Computed properties of FrNbN2 (Fd-3m)

This crystal was modelled from FrVN2 (Fd-3m; itself a constructed crystal) by replacing V by Nb.

r2SCAN: meta-GGA DFT (our DFT code), gave the structure
HSE06: hybrid DFT (our DFT code), relaxed for itself
PBEsol: plane-wave DFT (our DFT code), relaxed for itself
PET-MAD-S 1.6: machine-learned potential, relaxed for itself

Computing times, on virtual CPUs of a shared AMD EPYC server
Method | k-points | One run
r2SCAN (our DFT code) | 6×6×6 | 24 s on 1 CPU
r2SCAN (VASP) | 6×6×6 | not given
PBEsol (our DFT code) | 6×6×6 | 20 s on 1 CPU
r2SCAN+SOC (our DFT code) | 6×6×6 | 80 s on 2 CPUs
SCAN+rVV10 (VASP) | 6×6×6 | not given
PBE0-1/3 (our DFT code) | 3×3×3 | 54 s on 1 CPU
HSE06 (our DFT code) | 3×3×3 | 54 s on 1 CPU
PET-MAD-S 1.6 | n/a | under 1 s on 1 CPU
One run is the wall time to compute the 8-atom cell from scratch, at fixed geometry with those k-points, plus any analysis of its bands, orbitals and charges, which differs between methods. Semilocal runs correct the energies, forces and stresses of PBE0-1/3 (our DFT code) and HSE06 (our DFT code) for a coarse k-mesh, and a single run's time leaves them out.

The HSE06 k-mesh is coarse, which can put its gap about 0.1 eV off.

The crystal is cubic, Fd-3m (No. 227, origin choice 1), with a = 8.924 Å. Its sites are N 16d (0.125, 0.125, 0.625); Nb 8b (0, 0, 1/2); Fr 8a (0, 0, 0).

Property | Method and value
Band gap (eV) | r2SCAN gives 1.98, HSE06 gives 2.57, PBEsol gives 1.67
Formation energy (eV/atom) | r2SCAN gives −0.972, HSE06 gives −0.803, PBEsol gives −0.826, PET-MAD-S 1.6 gives −0.980
Volume per atom (Å³) | r2SCAN gives 22.21, HSE06 gives 21.96, PBEsol gives 21.90, PET-MAD-S 1.6 gives 22.40
Bulk modulus (GPa) | PBEsol gives 102, PET-MAD-S 1.6 gives 98
Harmonic-mean electron mass (m_e) | r2SCAN gives 0.357, HSE06 gives 0.352, PBEsol gives 0.331
Mean electronic permittivity | PBEsol gives 7.71
Shear modulus (GPa) | PBEsol gives 32, PET-MAD-S 1.6 gives 23

In r2SCAN the gap is nearly direct; the valence edge is mainly N p; the conduction edge is mainly Nb d. PBE0-1/3 typically makes a semiconductor's gap 1.1 eV too wide. The hybrid PBE0-1/3 in our DFT code disagrees on the band gap, giving 3.87 eV.

At 0 K, r2SCAN finds it unstable, with imaginary vibration at the zone centre (down to 57i cm⁻¹).